Relaxed structures: BiTeI on Bi2Se3

In the stack, the two sheets are strained by up to about 3% to share a cell.

The stack (Bi38I12Se39Te12), relaxed in r2SCAN+rVV10:
101
Lattice="14.992 0 0 -7.496 12.9835 0 0 0 28.317" pbc="T T F"
Se 0 0 7.016
Se 10.957 0.998 7.014
Se 6.917 1.997 7.013
Se 2.882 2.996 7.015
Se -1.151 3.994 7.015
Se 9.805 4.993 7.013
Se 5.766 5.995 7.013
Se 1.73 6.991 7.013
Se -2.306 7.99 7.013
Se 8.649 8.99 7.015
Se 4.613 9.988 7.015
Se 0.576 10.985 7.013
Se -3.462 11.984 7.015
Bi 8.649 0.334 8.564
Bi 4.615 1.332 8.564
Bi 0.577 2.332 8.562
Bi 11.531 3.33 8.564
Bi 7.496 4.327 8.565
Bi 3.461 5.326 8.562
Bi -0.576 6.326 8.561
Bi 10.379 7.322 8.563
Bi 6.342 8.321 8.563
Bi 2.306 9.322 8.562
Bi -1.729 10.319 8.562
Bi -5.765 11.318 8.561
Bi 5.188 12.319 8.562
Se 2.306 0.667 10.506
Se 13.261 1.662 10.504
Se 9.225 2.663 10.498
Se 5.191 3.665 10.499
Se 1.154 4.66 10.503
Se -2.884 5.657 10.499
Se 8.075 6.658 10.5
Se 4.039 7.657 10.5
Se -0.001 8.656 10.5
Se -4.037 9.655 10.505
Se 6.92 10.653 10.507
Se 2.882 11.652 10.503
Se -1.155 12.654 10.499
Bi 10.957 0.998 12.448
Bi 2.883 2.992 12.443
Bi -1.156 3.989 12.439
Bi 9.801 4.993 12.449
Bi 5.77 5.993 12.445
Bi 1.732 6.99 12.427
Bi -2.311 7.992 12.434
Bi 8.649 8.991 12.448
Bi 4.619 9.989 12.442
Bi 0.577 10.99 12.436
Bi -3.463 11.988 12.446
Bi -7.495 12.982 12.449
Bi 6.918 1.998 12.451
Se 8.639 0.334 13.998
Se 4.614 1.333 14.003
Se 0.59 2.332 13.995
Se 11.537 3.323 14
Se 7.498 4.329 14.007
Se 3.469 5.338 13.981
Se -0.568 6.319 13.966
Se 10.379 7.312 13.994
Se 6.34 8.331 13.999
Se 2.297 9.331 13.972
Se -1.74 10.31 13.981
Se -5.768 11.314 14.005
Se 5.185 12.324 14.001
I 2.806 0.173 17.497
I 10.315 0.167 17.504
I -0.954 2.334 17.507
I 6.558 2.333 17.497
I 2.795 4.484 17.524
I 10.297 4.505 17.503
I -0.949 6.671 17.544
I 6.557 6.651 17.504
I -4.686 8.841 17.507
I 2.82 8.813 17.537
I -0.925 11.001 17.525
I 6.562 10.983 17.497
Bi 0.31 0.169 19.602
Bi 7.805 0.171 19.607
Bi 4.06 2.333 19.605
Bi 11.555 2.333 19.604
Bi 0.311 4.495 19.612
Bi 7.806 4.497 19.604
Bi -3.441 6.66 19.61
Bi 4.06 6.662 19.611
Bi 0.31 8.827 19.615
Bi 7.807 8.827 19.603
Bi -3.441 10.99 19.606
Bi 4.059 10.992 19.608
Te 5.31 0.17 21.333
Te 12.805 0.172 21.332
Te 1.559 2.331 21.332
Te 9.056 2.335 21.333
Te -2.192 4.499 21.334
Te 5.307 4.494 21.333
Te 1.56 6.66 21.335
Te 9.053 6.662 21.333
Te -2.19 8.827 21.333
Te 5.308 8.824 21.332
Te -5.938 10.99 21.331
Te 1.562 10.992 21.334
